Relaxed structures: Fm-3m Al(111) on P63/mcm Zr5Al3C(0001)

9 cells of Al(111) on 1 of Zr5Al3C(0001), with [1-10] along [11-20]; the film is strained by −1.7% and −1.7% in the plane and +1.5% along its normal. The learned potential PET-MAD placed the film on the substrate, for up to three pairs of terminations. DFT then relaxed up to 6 Å on each side of the interface, with the rest of the substrate held and the rest of the film rigid, and the same atoms of each slab alone.

The interface (Al69C5Zr25), relaxed in r2SCAN+rVV10:
99
Lattice="8.2969 0 0 -4.1485 7.1853 0 0 0 40.32" pbc="T T F"
Al -1.653 2.865 6.882
Al 2.497 4.323 6.886
Al -0.843 7.184 6.869
Zr 6.385 0.004 7.003
Zr 0.958 1.658 7.003
Zr -3.192 5.537 7.004
Zr 4.149 2.39 8.037
Zr 0.002 4.794 8.041
C 0 0.001 8.146
Al 4.908 0.002 9.543
Al 1.698 2.941 9.537
Al -2.452 4.246 9.536
Zr 1.857 0.001 9.67
Zr -0.925 1.609 9.674
Zr 3.224 5.58 9.674
C 0.003 0.001 11.032
Zr 4.15 2.397 11.045
Zr -0.001 4.788 11.043
Al 3.324 0 12.453
Zr 6.44 0 12.453
Zr 0.928 1.608 12.453
Al -1.662 2.879 12.453
Al 2.486 4.306 12.453
Zr -3.22 5.577 12.453
C 0 0 13.858
Zr 4.149 2.395 13.858
Zr 0 4.79 13.858
Zr -0.924 1.601 15.282
Al 1.677 2.893 15.333
Al 5.819 4.284 15.329
Zr 3.227 5.572 15.278
Zr -2.293 7.179 15.291
Al 0.823 7.181 15.254
Zr 4.153 2.357 16.695
Zr 0.019 4.828 16.687
C -4.144 7.182 16.741
Al -1.688 2.957 17.899
Al 2.463 4.222 17.927
Al -0.766 7.184 17.983
Zr 2.24 7.181 18.05
Zr 0.939 1.593 18.148
Zr -3.219 5.603 18.157
C 8.074 0.009 19.644
Zr 0.013 4.688 19.605
Zr 4.175 2.473 19.651
Al 7.17 1.87 20.267
Al 3.001 5.336 20.31
Al -1.604 7.165 20.443
Al 5.229 0.022 21.079
Al -2.596 4.58 21.211
Al 1.507 2.605 21.259
Al 0.252 0.009 21.641
Al 0.001 4.838 22.23
Al 4.132 2.451 22.28
Al 2.511 6.383 23.453
Al -0.175 1.663 23.836
Al -1.644 4.014 24.16
Al -2.984 6.443 24.191
Al 5.442 1.548 24.338
Al 2.542 1.648 24.252
Al 3.918 4.12 24.332
Al -0.192 6.465 24.305
Al 1.214 4.033 24.371
Al 1.179 0.857 26.6
Al 3.944 0.857 26.6
Al 6.71 0.857 26.6
Al -0.204 3.252 26.6
Al 2.562 3.252 26.6
Al 5.327 3.252 26.6
Al -1.587 5.647 26.6
Al 1.179 5.647 26.6
Al 3.944 5.647 26.6
Al 2.562 0.059 28.932
Al 5.327 0.059 28.932
Al 8.093 0.059 28.932
Al 1.179 2.454 28.932
Al 3.944 2.454 28.932
Al 6.71 2.454 28.932
Al -0.204 4.849 28.932
Al 2.562 4.849 28.932
Al 5.327 4.849 28.932
Al -0.202 1.651 31.257
Al 2.564 1.651 31.257
Al 5.329 1.651 31.257
Al -1.585 4.046 31.257
Al 1.181 4.046 31.257
Al 3.946 4.046 31.257
Al -2.968 6.441 31.257
Al -0.202 6.441 31.257
Al 2.563 6.441 31.257
Al 1.177 0.847 33.599
Al 3.943 0.847 33.599
Al 6.708 0.847 33.599
Al -0.206 3.242 33.599
Al 2.56 3.242 33.599
Al 5.325 3.242 33.599
Al -1.589 5.637 33.599
Al 1.177 5.637 33.599
Al 3.943 5.637 33.599

The strained slab of Fm-3m Al(111) alone (Al54), relaxed in r2SCAN+rVV10:
54
Lattice="8.2969 0 0 -4.1485 7.1853 0 0 0 25.6" pbc="T T F"
Al 2.666 0 6.943
Al 5.431 0 6.943
Al 8.197 0 6.943
Al 1.283 2.395 6.943
Al 4.048 2.395 6.943
Al 6.814 2.395 6.943
Al -0.1 4.79 6.943
Al 2.666 4.79 6.943
Al 5.431 4.79 6.943
Al -0.131 1.615 9.313
Al 2.634 1.615 9.313
Al 5.4 1.615 9.313
Al -1.514 4.011 9.313
Al 1.251 4.011 9.313
Al 4.017 4.011 9.313
Al -2.897 6.406 9.313
Al -0.131 6.406 9.313
Al 2.634 6.406 9.313
Al 1.223 0.833 11.635
Al 3.989 0.833 11.635
Al 6.754 0.833 11.635
Al -0.16 3.228 11.635
Al 2.606 3.228 11.635
Al 5.372 3.228 11.635
Al -1.542 5.623 11.635
Al 1.223 5.623 11.635
Al 3.989 5.623 11.635
Al 2.606 0.034 13.966
Al 5.372 0.034 13.966
Al 8.137 0.034 13.966
Al 1.223 2.429 13.966
Al 3.989 2.429 13.966
Al 6.754 2.429 13.966
Al -0.16 4.824 13.966
Al 2.606 4.824 13.966
Al 5.372 4.824 13.966
Al -0.158 1.626 16.291
Al 2.608 1.626 16.291
Al 5.374 1.626 16.291
Al -1.541 4.022 16.291
Al 1.225 4.022 16.291
Al 3.991 4.022 16.291
Al -2.923 6.417 16.291
Al -0.158 6.417 16.291
Al 2.608 6.417 16.291
Al 1.221 0.822 18.634
Al 3.987 0.822 18.634
Al 6.753 0.822 18.634
Al -0.161 3.217 18.634
Al 2.604 3.217 18.634
Al 5.37 3.217 18.634
Al -1.544 5.612 18.634
Al 1.221 5.612 18.634
Al 3.987 5.612 18.634

The interface (Al69C5Zr25), relaxed in r2SCAN+rVV10:
99
Lattice="8.2969 0 0 -4.1485 7.1853 0 0 0 40.32" pbc="T T F"
Zr 4.165 2.409 7.025
Zr -0.017 4.783 7.025
C -4.147 7.183 8.052
Al 3.339 0.003 8.386
Al -1.668 2.89 8.42
Al 2.476 4.295 8.388
Zr 6.237 0.003 8.467
Zr 1.031 1.785 8.471
Zr -3.115 5.398 8.47
C -4.147 7.182 9.588
Zr 0.005 4.798 9.75
Zr 4.141 2.394 9.751
Zr 1.872 0.001 11.163
Al 4.955 0.002 11.182
Zr -0.933 1.618 11.166
Al 1.67 2.898 11.182
Al -2.474 4.287 11.18
Zr 3.216 5.566 11.165
C 0 0 12.55
Zr 4.149 2.395 12.55
Zr 0 4.79 12.55
Al 3.324 0 13.955
Zr 6.44 0 13.955
Zr 0.928 1.608 13.955
Al -1.662 2.879 13.955
Al 2.486 4.306 13.955
Zr -3.22 5.577 13.955
C 0.009 0.004 15.37
Zr 4.133 2.404 15.38
Zr 0.02 4.774 15.392
Zr -0.93 1.628 16.716
Zr 3.213 5.563 16.704
Zr -2.265 7.18 16.723
Al 1.695 2.934 16.848
Al -2.447 4.254 16.8
Al 0.769 7.17 16.787
C -4.143 7.185 18.185
Zr 4.173 2.369 18.395
Zr 0.005 4.792 18.533
Zr 6.37 0.021 19.348
Al 3.239 0.01 19.447
Zr 1.001 1.646 19.369
Al 6.669 2.794 19.427
Al 2.549 4.332 19.402
Zr 5.076 5.491 19.355
Al 5.453 1.604 21.612
Al 2.818 1.676 21.618
Al 1.217 3.853 21.609
Al 4.186 3.922 21.618
Al -1.424 4.228 21.604
Al 0.218 6.326 21.637
Al -0.23 1.588 21.824
Al 2.889 6.206 21.827
Al -2.662 6.608 21.814
Al 4.106 0.833 23.984
Al -0.044 3.245 24.011
Al 2.723 3.24 23.98
Al 5.502 3.236 23.99
Al -1.4 5.633 24.034
Al 6.853 0.832 24.065
Al 1.352 0.852 24.066
Al 1.348 5.611 24.054
Al 4.139 5.614 24.082
Al 2.674 0.074 26.35
Al 5.44 0.074 26.35
Al 8.205 0.074 26.35
Al 1.291 2.469 26.35
Al 4.057 2.469 26.35
Al 6.822 2.469 26.35
Al -0.092 4.864 26.35
Al 2.674 4.864 26.35
Al 5.44 4.864 26.35
Al -0.092 1.671 28.681
Al 2.674 1.671 28.681
Al 5.439 1.671 28.681
Al -1.475 4.066 28.681
Al 1.291 4.066 28.681
Al 4.057 4.066 28.681
Al -2.857 6.461 28.681
Al -0.092 6.461 28.681
Al 2.674 6.461 28.681
Al 1.293 0.868 31.006
Al 4.059 0.868 31.006
Al 6.824 0.868 31.006
Al -0.09 3.263 31.006
Al 2.676 3.263 31.006
Al 5.441 3.263 31.006
Al -1.473 5.658 31.006
Al 1.293 5.658 31.006
Al 4.059 5.658 31.006
Al 2.672 0.063 33.349
Al 5.438 0.063 33.349
Al 8.203 0.063 33.349
Al 1.289 2.458 33.349
Al 4.055 2.458 33.349
Al 6.82 2.458 33.349
Al -0.094 4.853 33.349
Al 2.672 4.853 33.349
Al 5.438 4.853 33.349
